Relaxed point defects in VPO5 (Cc)

Each is one defect in a periodic cell, named by the atoms that it adds and removes. Nearby atoms may have rearranged, and its site needn't be the most stable one. Unless it was free, the lattice is the bulk crystal's, which may come from another functional.

Mn in place of one V atom (MnO120P24V23, charge +2), loosely relaxed in r2SCAN:
168
Lattice="0.7594 0 13.0166 0 -13.8867 0 10.4819 -6.9433 -6.4453" pbc="T T T"
O 10.182 -15.658 -4.595
O 10.245 -8.629 -4.504
O 8.345 -13.872 -3.997
O 8.401 -6.886 -4.015
V 8.826 -15.522 -3.22
V 8.878 -8.562 -3.194
O 5.46 -6.9 -2.951
O 9.067 -17.347 -2.923
O 5.435 -13.865 -2.918
O 9.087 -10.375 -2.905
O 7.113 -15.654 -2.5
O 7.124 -8.685 -2.54
O 9.661 -14.989 -1.968
O 6.037 -4.55 -1.956
O 6.001 -11.514 -1.924
O 9.66 -8.027 -1.911
P 6.077 -7.805 -1.862
P 9.694 -18.234 -1.826
P 6.069 -14.76 -1.829
P 9.699 -11.286 -1.811
O 8.626 -19.148 -1.252
O 5.005 -15.679 -1.258
O 4.997 -8.724 -1.298
O 8.61 -12.184 -1.248
O 3.1 -3.512 -0.752
O 10.344 -17.395 -0.73
O 6.715 -13.92 -0.732
O 3.052 -10.48 -0.749
O 10.342 -10.448 -0.705
O 6.715 -6.981 -0.747
V 3.623 -15.766 0.027
V 3.63 -8.814 -0.007
V 7.244 -5.344 0.045
V 7.228 -12.276 0.052
V 10.856 -8.812 0.09
O 0.229 -10.521 0.212
O 7.455 -17.404 0.337
O 3.831 -13.933 0.308
O 7.443 -10.448 0.339
O 3.817 -6.999 0.314
O 0.21 -3.509 0.29
O 9.113 -15.594 0.734
O 5.477 -12.12 0.745
O 1.84 -8.675 0.664
O 5.486 -5.196 0.716
O 1.865 -1.696 0.701
O 9.106 -8.647 0.754
O 0.725 -12.806 1.195
O 4.399 -16.285 1.322
O 8.016 -12.8 1.336
P 0.83 -9.577 1.341
O 4.395 -9.345 1.286
O 0.778 -5.868 1.288
O 8.029 -5.864 1.334
P 8.073 -16.481 1.408
P 4.443 -13.03 1.397
P 8.067 -9.545 1.423
P 4.449 -6.084 1.397
P 0.836 -2.606 1.371
O 10.625 -19.058 2.032
O 6.995 -15.58 1.981
O 3.33 -12.145 1.962
O 10.616 -12.111 2.004
O 6.989 -8.64 1.998
O 3.367 -5.179 1.958
O 1.439 -10.46 2.41
O 8.733 -17.306 2.526
O 5.085 -13.856 2.511
O 8.72 -10.374 2.529
O 5.096 -6.917 2.502
O 1.482 -3.437 2.479
V 9.244 -18.923 3.307
V 5.623 -15.496 3.285
V 2.027 -12.051 3.325
V 9.245 -12.017 3.306
V 5.624 -8.547 3.3
V 1.997 -5.081 3.265
O 5.84 -17.325 3.569
O 2.225 -13.854 3.601
O 9.447 -13.846 3.592
O 5.83 -10.379 3.589
O 2.211 -6.912 3.55
O 9.452 -6.896 3.607
O 3.883 -15.663 3.997
O 0.268 -12.183 3.95
O 7.498 -12.177 4.004
O 3.874 -8.712 3.969
O 0.257 -5.235 3.966
O 7.508 -5.229 3.99
O 2.793 -4.56 4.547
O 10.037 -18.438 4.616
O 6.415 -14.971 4.567
O 2.814 -11.478 4.584
O 10.035 -11.494 4.59
O 6.414 -8.027 4.589
P 2.835 -7.813 4.637
P 2.853 -14.779 4.683
P 10.064 -14.746 4.681
P 6.458 -11.285 4.668
P 10.063 -7.8 4.674
P 6.456 -4.34 4.66
O 1.757 -8.725 5.205
O 5.385 -5.255 5.226
O 1.766 -1.785 5.249
O 8.996 -15.66 5.257
O 5.389 -12.19 5.257
O 9.022 -8.711 5.283
O 3.483 -6.983 5.744
O 7.102 -17.393 5.766
O 3.499 -13.928 5.775
O 10.715 -13.914 5.785
O 7.111 -10.441 5.773
O 10.689 -6.911 5.801
Mn 11.209 -19.209 6.515
V 7.612 -15.749 6.545
V 0.386 -8.807 6.505
V 4.006 -5.342 6.525
V 4.014 -12.285 6.556
V 11.238 -12.281 6.572
V 7.606 -8.815 6.558
O 0.594 -13.922 6.814
O 7.825 -13.919 6.838
O 4.231 -10.452 6.83
O 0.598 -6.983 6.794
O 7.878 -6.957 6.81
O 4.215 -3.511 6.807
O 9.545 -19.02 7.239
O 5.867 -15.586 7.22
O 2.263 -12.124 7.232
O 2.261 -5.181 7.22
O 9.487 -12.119 7.263
O 5.883 -8.646 7.273
O 8.385 -16.277 7.84
O 4.796 -12.806 7.847
O 1.166 -9.333 7.794
O 8.405 -9.328 7.84
O 4.8 -5.86 7.811
O 1.15 -2.386 7.831
P 4.84 -16.493 7.887
P 1.221 -13.021 7.896
P 8.451 -13.022 7.926
P 4.836 -9.553 7.927
P 1.213 -6.07 7.878
P 8.483 -6.074 7.911
O 3.764 -15.588 8.47
O 7.376 -12.123 8.52
O 3.749 -8.659 8.497
O 7.421 -5.15 8.468
O 1.87 -13.855 9
O 5.473 -10.392 9.035
O 1.858 -6.906 8.991
O 5.496 -3.438 8.991
V 5.987 -12.042 9.8
V 2.359 -8.534 9.772
V 6.003 -5.073 9.78
V 2.415 -1.607 9.771
O 2.533 -10.395 10.077
O 2.594 -3.43 10.07
O 4.202 -12.2 10.493
O 0.624 -8.701 10.461
O 4.264 -5.227 10.48
O 0.663 -1.729 10.523
O 3.208 -14.973 11.054
P 3.175 -11.288 11.145
O 3.157 -8.03 11.061
P 3.216 -4.343 11.153
O 2.071 -12.245 11.703
O 2.141 -5.252 11.723

Mn in place of one V atom (MnO120P24V23, charge +1, atomic moments summing to 1 μB), loosely relaxed in r2SCAN:
168
Lattice="0.7594 0 13.0166 0 -13.8867 0 10.4819 -6.9433 -6.4453" pbc="T T T"
V 10.48 -12.279 -6.442
O 10.2 -15.64 -4.559
O 10.253 -8.625 -4.501
O 8.348 -13.864 -3.987
O 8.399 -6.889 -4.016
V 8.847 -15.512 -3.214
V 5.229 -12.037 -3.215
V 8.873 -8.559 -3.199
O 9.072 -17.341 -2.914
O 5.442 -13.858 -2.919
O 9.088 -10.374 -2.906
O 5.461 -6.902 -2.947
O 7.115 -15.652 -2.507
O 7.123 -8.688 -2.533
O 6.04 -4.553 -1.952
O 9.657 -14.983 -1.945
O 6.007 -11.511 -1.925
O 9.656 -8.028 -1.914
P 6.074 -7.808 -1.856
P 9.695 -18.233 -1.821
P 6.075 -14.76 -1.835
P 9.702 -11.285 -1.815
O 8.625 -19.147 -1.252
O 5.006 -15.676 -1.265
O 8.614 -12.184 -1.251
O 4.993 -8.721 -1.289
O 3.105 -3.511 -0.754
O 10.347 -17.398 -0.723
O 6.719 -13.92 -0.733
O 3.054 -10.476 -0.743
O 10.343 -10.446 -0.709
O 6.714 -6.979 -0.743
V 3.628 -15.764 0.023
V 7.234 -12.274 0.049
V 3.614 -8.807 0.008
V 7.243 -5.343 0.05
V 10.859 -8.809 0.085
O 0.239 -10.498 0.203
O 7.46 -17.402 0.341
O 3.837 -13.93 0.308
O 7.448 -10.448 0.337
O 3.823 -6.991 0.318
O 0.215 -3.507 0.294
O 9.119 -15.595 0.747
O 5.48 -12.115 0.745
O 1.848 -8.667 0.692
O 5.493 -5.189 0.726
O 1.873 -1.693 0.706
O 9.111 -8.647 0.758
O 0.754 -12.805 1.201
O 4.406 -16.282 1.316
O 8.018 -12.8 1.334
P 0.817 -9.578 1.337
O 4.392 -9.337 1.294
O 0.783 -5.864 1.289
O 8.03 -5.862 1.338
P 8.079 -16.485 1.417
P 4.45 -13.028 1.398
P 8.069 -9.543 1.423
P 4.452 -6.079 1.4
P 0.842 -2.602 1.374
O 10.625 -19.053 2.027
O 7.002 -15.582 1.99
O 3.339 -12.142 1.964
O 10.617 -12.109 2.009
O 6.99 -8.638 1.994
O 3.374 -5.171 1.965
O 1.434 -10.464 2.411
O 8.733 -17.316 2.531
O 5.093 -13.854 2.509
O 8.718 -10.376 2.529
O 5.098 -6.915 2.504
O 1.489 -3.434 2.479
V 9.251 -18.942 3.315
V 5.626 -15.496 3.289
V 2.021 -12.042 3.316
V 9.243 -12.015 3.312
V 5.624 -8.549 3.299
V 2.003 -5.08 3.268
O 5.844 -17.322 3.576
O 2.222 -13.848 3.593
O 9.45 -13.845 3.596
O 5.836 -10.377 3.591
O 2.217 -6.907 3.556
O 9.459 -6.896 3.6
O 3.881 -15.656 3.99
O 0.266 -12.187 3.957
O 7.501 -12.177 4.01
O 3.876 -8.712 3.976
O 0.259 -5.234 3.961
O 7.511 -5.229 3.997
O 10.043 -18.449 4.621
O 6.413 -14.967 4.571
O 2.811 -11.471 4.574
O 10.035 -11.492 4.595
O 6.412 -8.024 4.585
P 2.838 -7.813 4.641
O 2.794 -4.557 4.552
P 2.85 -14.771 4.675
P 10.067 -14.748 4.683
P 6.46 -11.283 4.673
P 10.068 -7.8 4.678
P 6.461 -4.34 4.664
O 1.758 -8.722 5.209
O 5.385 -5.251 5.23
O 1.766 -1.783 5.237
O 8.994 -15.66 5.255
O 5.386 -12.19 5.256
O 9.015 -8.715 5.265
O 3.485 -6.98 5.748
O 7.103 -17.39 5.769
O 3.496 -13.927 5.771
O 10.716 -13.914 5.788
O 7.109 -10.441 5.777
O 10.674 -6.925 5.806
Mn 11.216 -19.208 6.514
V 0.385 -8.805 6.508
V 4.006 -5.339 6.528
V 7.617 -15.745 6.552
V 4.013 -12.281 6.554
V 7.618 -8.808 6.555
O 0.597 -13.921 6.811
O 7.833 -13.918 6.845
O 4.232 -10.453 6.835
O 0.6 -6.98 6.799
O 7.879 -6.959 6.81
O 4.219 -3.509 6.814
O 5.873 -15.585 7.233
O 2.263 -12.12 7.231
O 2.263 -5.177 7.225
O 9.549 -19.004 7.263
O 9.494 -12.116 7.27
O 5.886 -8.645 7.27
O 8.394 -16.274 7.842
O 4.795 -12.805 7.845
O 1.17 -9.328 7.797
O 8.411 -9.326 7.839
O 4.8 -5.858 7.814
O 1.156 -2.386 7.823
P 4.841 -16.49 7.897
P 1.222 -13.018 7.894
P 8.457 -13.017 7.932
P 4.841 -9.548 7.926
P 1.215 -6.069 7.884
P 8.489 -6.07 7.904
O 3.764 -15.587 8.479
O 7.378 -12.119 8.52
O 3.756 -8.653 8.501
O 7.423 -5.154 8.469
O 1.868 -13.854 8.999
O 5.479 -10.389 9.034
O 1.859 -6.907 8.994
O 5.496 -3.44 8.998
V 2.365 -8.539 9.776
V 6.01 -5.076 9.78
V 2.402 -1.605 9.779
O 2.541 -10.394 10.08
O 2.599 -3.431 10.071
O 4.209 -12.195 10.499
O 0.625 -8.702 10.46
O 4.268 -5.229 10.483
O 0.658 -1.739 10.511
O 3.198 -14.972 11.061
O 3.157 -8.027 11.064
P 3.178 -11.286 11.153
P 3.219 -4.345 11.153
O 2.084 -12.253 11.698
O 2.143 -5.251 11.724

Sn in place of one P atom (O50P9SnV10, charge -1), relaxed in r2SCAN:
70
Lattice="-3.2408 6.9433 6.4873 6.8614 3.4717 -6.4663 -4.0002 6.9433 -6.5293" pbc="T T T"
O 0.732 10.44 -10.536
V 1.217 8.769 -9.776
O -0.476 8.675 -8.973
O 2.08 9.286 -8.532
O 0.771 11.655 -7.718
O 2.758 6.956 -7.308
O -1.124 10.248 -7.089
V 3.255 8.626 -6.58
V -0.389 11.901 -6.407
O -0.001 13.764 -6.269
O -0.159 6.957 -6.169
O 5.171 5.229 -5.752
O 1.54 8.744 -5.841
O -2.139 12.206 -5.787
O -3.072 8.036 -5.41
O 4.061 8.119 -5.305
P 4.106 4.358 -5.108
P 0.507 7.864 -5.135
P -3.199 11.309 -5.15
O 0.377 11.45 -5.069
P 0.461 14.72 -5.146
O 0.473 4.67 -5.03
O -0.708 15.56 -4.652
O 3.067 5.304 -4.536
O -0.51 8.827 -4.544
O 1.181 7.051 -4.014
O -2.597 10.455 -4.029
O 1.057 13.921 -3.985
V -1.918 8.804 -3.293
V 1.706 5.414 -3.223
V 1.567 12.27 -3.228
O -1.454 6.975 -3.09
O -1.837 13.891 -2.958
O 1.984 3.583 -2.939
O 1.783 10.452 -2.936
O -3.545 8.273 -2.841
O 3.436 8.658 -2.544
O -0.171 12.105 -2.523
O 0.025 5.161 -2.403
O -4.858 12.658 -1.995
O -1.286 2.388 -1.95
O 2.501 5.957 -1.949
P -1.064 6.103 -1.903
Sn -4.787 9.416 -1.917
O -1.261 9.353 -1.93
P 2.418 9.546 -1.86
P -1.187 13.023 -1.857
P 2.43 2.611 -1.835
O 1.253 1.704 -1.49
O -2.236 5.262 -1.418
O 1.341 8.649 -1.268
O -2.233 12.14 -1.217
O 3.072 10.38 -0.764
O -0.546 6.944 -0.729
O -3.958 10.384 -0.473
V 0.019 1.628 -0.072
V -0.041 8.587 0.024
V -3.581 12.005 0.129
O -3.422 7.004 0.21
O 0.198 3.458 0.28
O 0.214 10.417 0.298
O -1.768 8.772 0.734
O -5.36 12.213 0.76
O 0.73 8.068 1.328
P -2.815 7.848 1.358
O -0.252 5.316 1.915
O -3.896 8.733 1.958
O -2.187 6.975 2.43
O -1.602 3.537 3.21
V -1.662 5.303 3.205

Sn in place of one P atom (O50P9SnV10, charge +1), loosely relaxed in r2SCAN:
70
Lattice="-3.2408 6.9433 6.4873 6.8614 3.4717 -6.4663 -4.0002 6.9433 -6.5293" pbc="T T T"
O 2.706 8.81 -10.829
V 1.253 8.963 -9.645
O -0.479 8.717 -9.03
O 0.817 12.892 -8.37
O 1.928 9.735 -8.332
Sn 2.393 11.832 -7.501
O -1.044 10.568 -7.44
O 2.841 6.796 -7.189
V -0.728 12.406 -6.932
V 3.275 8.436 -6.52
O 0.747 11.81 -6.274
O -0.175 6.907 -6.215
O -0.448 14.112 -6.225
O 1.578 8.662 -5.841
O 5.187 5.238 -5.743
O -2.113 12.227 -5.746
O -3.087 7.964 -5.344
P 0.448 7.817 -5.19
O 4.112 8.014 -5.235
P 4.098 4.383 -5.122
P -3.112 11.223 -5.1
P 0.388 14.802 -5.115
O 0.491 4.675 -5.029
O 3.021 5.305 -4.569
O -0.498 8.812 -4.57
O 0.996 13.766 -4.175
O 4.714 3.546 -3.978
O 1.112 6.979 -4.037
O -2.353 10.461 -4.041
V 1.539 5.343 -3.384
V -1.878 8.842 -3.208
V 1.587 12.288 -3.184
O 1.851 3.512 -3.129
O 4.947 6.669 -3.037
O -1.492 6.994 -3.019
O 1.753 10.481 -2.889
O -1.745 14.103 -2.763
O -3.522 8.487 -2.739
O 3.375 8.622 -2.573
O -0.203 12.137 -2.602
O -0.085 5.091 -2.452
P 2.395 2.674 -1.962
O 2.342 5.861 -1.966
O -1.336 2.483 -1.914
P -1.086 6.093 -1.867
P 2.414 9.542 -1.851
O -4.935 12.324 -1.883
O -1.174 9.32 -1.844
P -1.182 13.015 -1.833
O 1.327 1.741 -1.425
O -2.311 5.302 -1.365
O 1.352 8.635 -1.25
O -2.259 12.118 -1.273
O 3.116 10.362 -0.771
O -0.485 6.863 -0.686
O -3.859 10.204 -0.387
V 0.06 1.58 -0.027
V 0.032 8.545 0.069
V -3.596 11.831 0.068
O 0.321 3.405 0.302
O -3.44 7.06 0.275
O 0.242 10.394 0.315
O -5.356 12.146 0.722
O -1.678 8.695 0.845
O 0.877 8.069 1.344
P -2.714 7.799 1.512
O -0.254 5.052 2.063
O -3.793 8.699 2.1
O -2.126 6.82 2.475
V -1.705 5.032 3.29

Sn in place of one P atom (O50P9SnV10, charge +3, atomic moments summing to 1.7 μB), loosely relaxed in r2SCAN:
70
Lattice="-3.2408 6.9433 6.4873 6.8614 3.4717 -6.4663 -4.0002 6.9433 -6.5293" pbc="T T T"
O 0.767 10.41 -10.553
V 1.271 8.719 -9.759
O -0.427 8.634 -8.987
O 2.155 9.23 -8.526
O 1.669 11.777 -8.496
P -1.448 9.562 -8.348
O 1.441 11.78 -7.296
O 2.685 6.921 -7.195
O -0.813 10.403 -7.234
V 3.274 8.58 -6.481
V -0.557 12.084 -6.418
O 0.005 13.823 -6.272
O 0 6.885 -6.115
O -2.32 12.378 -6.147
O 5.169 5.225 -5.785
O 1.523 8.825 -5.761
P -3.371 11.557 -5.377
O -3.232 8.064 -5.162
P 4.118 4.318 -5.103
P 0.642 7.809 -5.075
O 3.935 8.057 -5.128
P 0.484 14.716 -5.095
O 0.024 11.554 -5.034
O 0.436 4.578 -4.807
O 3.06 5.256 -4.556
O -0.692 15.564 -4.643
O -0.541 8.653 -4.442
O -2.625 10.968 -4.168
O 1.292 7.056 -3.924
V -2.098 8.063 -3.856
O 1.069 13.896 -3.945
O -5.288 10.543 -3.375
V 1.821 5.365 -3.175
O -1.749 6.487 -3.195
V 1.672 12.262 -3.199
O -1.747 13.836 -2.964
O 1.941 3.517 -2.9
O 1.876 10.443 -2.936
O -2.566 8.938 -2.525
O 3.526 8.611 -2.418
Sn -3.519 10.783 -2.387
O -0.016 12.1 -2.404
O -4.627 12.702 -2.256
O 0.174 5.252 -2.236
O 2.806 5.797 -1.978
O -1.047 2.304 -1.943
P -1.076 5.987 -1.827
P 2.453 9.518 -1.842
P -1.097 13.009 -1.837
O -2.182 12.029 -1.293
O 1.457 1.719 -1.205
O -2.086 5.06 -1.194
O 1.356 8.674 -1.239
O -0.756 7.205 -0.991
O 3.127 10.437 -0.77
O -3.923 10.49 -0.491
V -0.065 1.676 -0.154
V -0.049 8.591 0.068
O 0.198 3.447 0.233
O -3.327 6.919 0.192
O 0.221 10.397 0.288
V -3.577 11.981 0.356
O -1.775 8.78 0.769
O -5.333 12.234 0.839
P -2.839 7.842 1.341
O 0.725 7.989 1.316
O -0.514 5.504 1.53
O -4.024 8.693 1.816
O -2.317 7.012 2.501
V -1.722 5.296 3.113

Sn in place of one P atom (O50P9SnV10, charge +2, atomic moments summing to 0.9 μB), loosely relaxed in r2SCAN:
70
Lattice="-3.2408 6.9433 6.4873 6.8614 3.4717 -6.4663 -4.0002 6.9433 -6.5293" pbc="T T T"
O 2.667 8.782 -10.851
V 1.242 8.927 -9.633
O -0.485 8.688 -8.981
O 0.964 13.17 -8.591
O 1.925 9.699 -8.323
Sn 2.364 11.815 -7.553
O -1.144 10.511 -7.361
O 2.847 6.791 -7.163
V -0.872 12.358 -6.876
V 3.268 8.443 -6.518
O 0.706 11.822 -6.419
O -0.186 6.874 -6.152
O -0.484 14.069 -6.24
O 1.571 8.648 -5.826
O 5.204 5.205 -5.715
O -2.158 12.206 -5.664
O -3.055 7.929 -5.35
P 0.454 7.806 -5.156
O 4.108 8.077 -5.218
P 4.104 4.351 -5.118
P -3.17 11.181 -5.059
P 0.351 14.764 -5.126
O 0.48 4.639 -4.99
O 3.037 5.29 -4.553
O -0.487 8.809 -4.536
O 0.929 13.731 -4.168
O 4.684 3.511 -3.96
O 1.129 6.947 -4.013
O -2.446 10.428 -3.978
V 1.542 5.294 -3.4
V -1.883 8.789 -3.209
O -5.453 10.291 -3.216
V 1.56 12.273 -3.167
O 1.871 3.487 -3.108
O -1.446 6.951 -3.034
O 1.827 10.462 -2.909
O -3.521 8.373 -2.762
O -1.739 14.071 -2.748
O 3.454 8.604 -2.581
O -0.203 12.095 -2.55
O -0.024 5.087 -2.39
O -1.353 2.478 -1.91
P 2.372 2.63 -1.93
O 2.45 5.787 -1.935
P -1.075 6.077 -1.853
P 2.444 9.508 -1.856
O -4.889 12.622 -1.938
O -1.195 9.281 -1.842
P -1.181 12.996 -1.798
O 1.277 1.702 -1.443
O -2.306 5.293 -1.364
O 1.368 8.598 -1.289
O -2.263 12.111 -1.227
O 3.124 10.311 -0.75
O -0.501 6.862 -0.668
O -3.911 10.215 -0.436
V 0.06 1.534 -0.014
V 0.028 8.547 0.037
V -3.609 11.821 0.094
O 0.288 3.377 0.334
O -3.459 7.099 0.264
O 0.255 10.392 0.292
O -5.384 12.1 0.705
O -1.7 8.768 0.796
O 0.839 8.064 1.33
P -2.76 7.912 1.453
O -0.277 5.117 2.037
O -3.841 8.775 2.055
O -2.138 6.98 2.477
V -1.674 5.358 3.24

N in place of one O atom (NO49P10V10, charge +1), loosely relaxed in r2SCAN:
70
Lattice="-3.2408 6.9433 6.4873 6.8614 3.4717 -6.4663 -4.0002 6.9433 -6.5293" pbc="T T T"
O 2.637 8.748 -10.969
O 0.749 10.488 -10.471
V 1.271 8.84 -9.687
O -0.47 8.665 -9.027
O 2.06 9.337 -8.378
O 1.049 12.194 -7.735
O -0.864 10.405 -7.259
O 2.763 6.952 -7.243
V 3.24 8.575 -6.522
V -0.379 12.066 -6.46
O -0.139 6.965 -6.161
O -0.144 13.896 -6.161
O 5.136 5.205 -5.789
O 1.54 8.746 -5.755
O -2.122 12.203 -5.82
O -3.203 8.011 -5.219
O 4.051 8.073 -5.177
P -3.153 11.264 -5.196
O 0.402 11.53 -5.179
P 4.097 4.338 -5.081
P 0.503 7.856 -5.07
P 0.474 14.787 -5.059
O 2.99 5.235 -4.545
O -0.567 8.772 -4.501
O -2.515 10.469 -4.056
O 1.144 6.993 -3.994
O 1.123 13.926 -3.974
O 5.222 6.706 -3.309
V 1.651 5.333 -3.207
V -1.957 8.858 -3.238
V 1.636 12.281 -3.199
O 1.848 3.517 -2.902
O -1.775 7.031 -2.934
O 1.819 10.449 -2.924
O -1.755 13.949 -2.931
O 3.414 8.583 -2.586
O -0.107 5.216 -2.543
O -3.718 8.747 -2.494
O -0.102 12.134 -2.496
P -4.937 9.561 -2.153
O -4.883 12.064 -2.08
O -1.174 2.375 -1.945
O 2.454 5.86 -1.933
P -1.144 6.109 -1.869
O -1.189 9.387 -1.948
P 2.443 9.516 -1.865
P -1.142 13.038 -1.855
P 2.486 2.61 -1.821
O 1.435 1.661 -1.269
O -2.232 5.19 -1.313
O 1.37 8.624 -1.265
N -4.493 11.01 -1.348
O -2.207 12.165 -1.236
O 3.156 10.325 -0.781
O -0.513 6.915 -0.739
V 0.027 1.563 0.003
V 0.044 8.533 0.063
V -3.615 12.112 0.05
O 0.275 3.397 0.245
O -3.374 6.918 0.272
O 0.245 10.347 0.343
O -1.702 8.696 0.777
O -5.343 12.237 0.784
O -2.882 11.342 1.228
O 0.844 8.006 1.339
P -2.773 7.808 1.375
O -0.286 5.195 1.844
O -3.843 8.697 1.964
O -2.155 6.877 2.466
V -1.834 5.123 2.919

N in place of one O atom (NO49P10V10, charge +3), loosely relaxed in r2SCAN:
70
Lattice="-3.2408 6.9433 6.4873 6.8614 3.4717 -6.4663 -4.0002 6.9433 -6.5293" pbc="T T T"
O 2.699 8.773 -10.943
O 0.757 10.432 -10.498
V 1.205 8.776 -9.823
O -0.432 8.669 -9.004
O 2.079 9.267 -8.387
O 1.055 12.283 -7.652
O 2.696 7.015 -7.306
O -0.841 10.414 -7.263
V 3.007 8.783 -6.933
V -0.459 12.064 -6.423
O -0.14 7.014 -6.071
O -0.257 13.891 -6.105
O 5.157 5.166 -5.806
O 1.554 8.801 -5.767
O -2.199 12.19 -5.802
O 4 8.076 -5.274
O -3.159 7.991 -5.209
P 4.102 4.342 -5.1
O 0.477 4.546 -5.146
P -3.196 11.236 -5.146
O 0.323 11.521 -5.147
P 0.558 7.921 -5.003
P 0.469 14.719 -5.038
O 3.04 5.252 -4.521
O -0.507 8.835 -4.431
O 1.237 7.064 -3.957
O -2.513 10.474 -4.008
O 1.094 13.883 -3.94
O 5.19 6.639 -3.342
V 1.682 5.345 -3.195
V -1.904 8.894 -3.193
V 1.638 12.213 -3.197
O -1.762 13.92 -2.98
O 1.878 3.516 -2.916
O -1.744 7.07 -2.901
O 1.858 10.39 -2.915
O 3.49 8.533 -2.552
O -0.076 5.249 -2.538
O -0.112 12.089 -2.459
O -3.7 8.78 -2.439
P -4.981 9.512 -2.205
O -1.153 2.323 -1.968
O -4.856 12.103 -2.011
O 2.477 5.845 -1.906
P -1.106 6.132 -1.853
O -1.15 9.407 -1.891
P -1.16 13.008 -1.878
P 2.493 2.625 -1.819
P 2.501 9.479 -1.843
N -4.47 11.111 -1.405
O 1.457 1.675 -1.259
O -2.231 5.205 -1.341
O 1.423 8.599 -1.212
O -2.249 12.171 -1.227
O 3.221 10.294 -0.771
O -0.493 6.899 -0.684
V 0.065 1.532 0.014
V 0.079 8.528 0.091
O -3.399 6.962 0.156
V -3.546 12.198 0.157
O 0.227 3.375 0.303
O 0.221 10.335 0.355
O -5.301 12.07 0.716
O -1.689 8.682 0.784
P -2.807 7.814 1.32
O 0.898 8.078 1.418
O -3.898 8.686 1.895
O -0.321 5.155 1.977
O -2.263 6.821 2.379
V -2.085 4.999 2.558

N in place of one O atom (NO49P10V10, atomic moments summing to 0.7 μB), loosely relaxed in r2SCAN:
70
Lattice="-3.2408 6.9433 6.4873 6.8614 3.4717 -6.4663 -4.0002 6.9433 -6.5293" pbc="T T T"
V 1.236 8.797 -9.746
O -0.494 8.64 -9.028
O 2.037 9.328 -8.47
O 0.971 12.093 -7.79
O 2.732 6.896 -7.272
O -0.917 10.384 -7.27
V 3.27 8.538 -6.501
V -0.421 12.034 -6.493
O -0.145 6.918 -6.215
O -0.16 13.863 -6.224
O -2.168 12.223 -5.856
O 5.126 5.229 -5.769
O 1.541 8.697 -5.797
O 0.401 4.573 -5.206
O -3.212 8.042 -5.214
O 4.066 8.023 -5.215
P -3.153 11.285 -5.153
O 0.357 11.511 -5.201
P 4.077 4.332 -5.113
P 0.483 7.829 -5.125
P 0.453 14.763 -5.13
O 3.004 5.248 -4.552
O -0.578 8.755 -4.59
O -0.632 15.66 -4.562
O -2.449 10.468 -4.094
O 4.717 3.499 -4.001
O 1.112 6.972 -4.022
O 1.096 13.921 -4.028
V -1.973 8.79 -3.263
V 1.643 5.339 -3.239
V 1.608 12.274 -3.246
O 1.872 3.504 -2.96
O -1.677 6.943 -3.025
O -5.453 10.438 -2.993
O -1.785 13.912 -2.968
O 1.836 10.45 -2.947
O -0.071 5.14 -2.505
N -3.669 8.697 -2.536
O 3.495 8.654 -2.534
O -0.13 12.105 -2.547
O -1.221 2.387 -1.985
O 2.442 5.869 -1.962
O -4.843 12.81 -2.007
P 2.459 2.603 -1.856
P -1.13 6.059 -1.898
O -1.239 9.285 -1.922
P 2.456 9.547 -1.86
P -4.858 9.587 -1.867
P -1.168 13.004 -1.883
O 1.371 1.7 -1.295
O -2.234 5.167 -1.344
O 1.38 8.635 -1.293
O -2.252 12.102 -1.308
O -0.52 6.898 -0.77
O -4.195 10.39 -0.761
O 3.106 10.382 -0.756
V 0.006 1.612 0.014
V -0.007 8.545 -0.005
V -3.622 12.057 0.001
O 0.21 3.434 0.296
O -3.383 6.901 0.255
O 0.221 10.377 0.284
O -1.75 8.721 0.697
O -5.369 12.2 0.68
P -2.791 7.817 1.345
O 0.773 8.028 1.291
O -3.884 8.706 1.91
O -0.243 5.227 1.968
O -2.142 6.987 2.459
V -1.629 5.357 3.229

N in place of one O atom (NO49P10V10, charge +2, atomic moments summing to 0.8 μB), loosely relaxed in r2SCAN:
70
Lattice="-3.2408 6.9433 6.4873 6.8614 3.4717 -6.4663 -4.0002 6.9433 -6.5293" pbc="T T T"
O 2.664 8.763 -10.945
O 0.752 10.439 -10.486
V 1.226 8.788 -9.782
O -0.437 8.667 -9.002
O 2.091 9.262 -8.353
O 1.046 12.244 -7.696
O 2.721 7.006 -7.292
O -0.855 10.413 -7.268
V 3.022 8.761 -6.868
V -0.414 12.069 -6.45
O -0.147 6.999 -6.152
O -0.207 13.9 -6.126
O 5.154 5.178 -5.791
O 1.54 8.775 -5.753
O -2.161 12.197 -5.801
O 0.419 4.502 -5.222
O -3.175 7.998 -5.201
O 4.016 8.093 -5.222
O 0.364 11.525 -5.171
P 4.103 4.339 -5.092
P 0.506 7.874 -5.053
P -3.172 11.255 -5.149
P 0.475 14.75 -5.043
O 3.023 5.241 -4.534
O -0.553 8.787 -4.466
O 1.18 7.017 -3.997
O -2.5 10.478 -4.015
O 1.092 13.898 -3.943
O 5.208 6.655 -3.327
V 1.653 5.329 -3.223
V -1.934 8.884 -3.193
V 1.653 12.242 -3.2
O -1.743 13.935 -2.961
O 1.866 3.503 -2.924
O -1.762 7.052 -2.892
O 1.857 10.415 -2.913
O 3.465 8.547 -2.56
O -0.095 5.226 -2.542
O -0.09 12.104 -2.469
O -3.704 8.775 -2.447
P -4.949 9.573 -2.158
O -1.148 2.349 -1.961
O -4.865 12.131 -1.986
O 2.45 5.844 -1.939
P -1.114 6.121 -1.851
O -1.147 9.392 -1.905
P -1.144 13.007 -1.87
P 2.487 2.62 -1.822
P 2.494 9.496 -1.845
N -4.491 11.06 -1.374
O 1.449 1.672 -1.258
O -2.221 5.198 -1.308
O 1.418 8.609 -1.22
O -2.214 12.158 -1.238
O 3.202 10.312 -0.767
O -0.478 6.898 -0.699
V 0.06 1.548 0.02
V 0.079 8.525 0.089
V -3.607 12.146 0.067
O -3.396 6.956 0.199
O 0.252 3.386 0.299
O 0.237 10.336 0.351
O -1.683 8.681 0.777
O -5.327 12.169 0.788
P -2.786 7.812 1.348
O 0.888 8.067 1.412
O -0.302 5.172 1.949
O -3.871 8.7 1.915
O -2.228 6.843 2.412
V -2.041 4.997 2.623
